Relaxed point defects in Ti4N3 (I4132)

Each is one defect in a periodic cell, named by the atoms that it adds and removes. Nearby atoms may have rearranged, and its site needn't be the most stable one. Unless it was free, the lattice is the bulk crystal's, which may come from another functional.

Cu in place of one Ti atom (CuN24Ti31), relaxed in r2SCAN:
56
Lattice="0 0 -8.4524 0 8.4524 0 8.4524 8.4524 -8.4524" pbc="T T T"
N 7.411 15.849 -15.824
N 5.285 7.385 -13.714
Ti 7.333 7.486 -13.728
N 7.405 9.517 -13.743
Ti 7.432 11.528 -13.66
N 5.311 11.645 -13.73
Ti 5.283 11.551 -11.693
Ti 5.352 7.472 -11.62
N 5.255 9.514 -11.599
Ti 7.429 9.529 -11.622
N 3.177 11.622 -11.601
N 7.389 11.643 -11.622
Ti 7.473 13.745 -11.559
N 7.404 15.853 -11.639
Ti 7.468 11.622 -9.571
N 1.055 3.152 -9.48
Ti 3.093 3.233 -9.5
Ti 1.057 5.284 -9.507
N 3.189 5.279 -9.524
N 1.08 7.423 -9.512
N 5.261 7.403 -9.525
Ti 7.394 7.409 -9.517
Ti 5.336 9.456 -9.502
N 7.391 9.53 -9.48
N 7.377 13.721 -9.513
Ti 5.283 5.345 -9.447
Ti 3.173 7.326 -9.443
Ti 1.057 7.311 -7.481
Ti 7.392 13.801 -7.466
N 1.033 5.28 -7.369
Ti 3.171 5.275 -7.383
N 3.154 7.42 -7.395
Ti 5.283 7.4 -7.392
Ti 7.331 9.449 -7.374
N 5.281 9.53 -7.407
N 3.161 11.605 -7.391
N 5.305 13.72 -7.389
Ti 1.107 3.24 -7.33
Ti 3.232 9.516 -7.306
Ti 5.213 11.624 -7.319
Cu 1.057 9.137 -5.655
Ti 3.136 3.17 -5.263
N 1.043 3.259 -5.286
Ti 1.13 5.3 -5.272
N 3.174 5.312 -5.262
Ti 5.229 5.289 -5.336
Ti 3.234 7.418 -5.343
N 3.161 9.501 -5.274
Ti 5.283 9.509 -5.283
Ti 3.133 9.584 -3.264
Ti 1.057 3.142 -3.197
Ti 3.097 5.221 -3.17
N 1.058 5.312 -3.187
Ti 1.006 7.462 -3.099
N 1.07 9.505 -3.08
Ti 0.983 1.067 -1.039

Cu in place of one N atom (CuN23Ti32), relaxed in r2SCAN:
56
Lattice="0 0 -8.4524 0 8.4524 0 8.4524 8.4524 -8.4524" pbc="T T T"
N 7.41 15.854 -15.838
N 7.412 9.51 -13.772
N 5.283 7.382 -13.721
Ti 7.329 7.473 -13.749
N 5.311 11.648 -13.74
Ti 7.39 11.553 -13.677
Ti 5.283 11.543 -11.719
N 7.377 15.815 -11.658
Ti 5.336 7.471 -11.636
N 5.248 9.5 -11.627
Ti 7.386 9.509 -11.633
N 3.207 11.633 -11.598
N 7.374 11.632 -11.645
Ti 7.446 13.719 -11.566
Ti 7.195 11.626 -9.632
N 3.192 5.305 -9.519
N 5.254 7.401 -9.535
Ti 7.355 7.375 -9.523
Ti 5.315 9.43 -9.508
N 7.368 9.497 -9.527
Ti 3.37 11.745 -9.513
N 7.358 13.711 -9.52
Ti 5.282 5.379 -9.43
Ti 3.175 7.338 -9.44
Cu 1.057 2.991 -9.33
Ti 7.415 13.783 -7.469
N 1.052 5.302 -7.351
Ti 3.18 5.294 -7.396
Ti 1.054 7.335 -7.429
N 3.154 7.433 -7.397
Ti 5.285 7.42 -7.388
Ti 3.195 9.548 -7.362
N 5.283 9.532 -7.418
Ti 7.371 9.475 -7.435
N 3.197 11.64 -7.384
N 5.318 13.741 -7.387
Ti 5.25 11.621 -7.317
Ti 1.145 3.303 -7.169
Ti 5.229 5.297 -5.358
Ti 3.237 7.41 -5.359
N 3.156 9.499 -5.289
Ti 5.28 9.501 -5.307
Ti 3.21 11.636 -5.262
Ti 1.059 1.09 -5.222
N 1.054 3.189 -5.226
Ti 1.131 5.285 -5.249
N 3.189 5.319 -5.25
Ti 1.069 3.184 -3.254
Ti 3.12 5.227 -3.154
N 1.057 5.289 -3.176
Ti 0.982 7.362 -3.172
N 1.061 9.464 -3.188
Ti 3.15 9.582 -3.217
Ti 0.969 9.282 -1.189
Ti 1.044 5.367 -1.07
N 1.059 7.339 -1.076
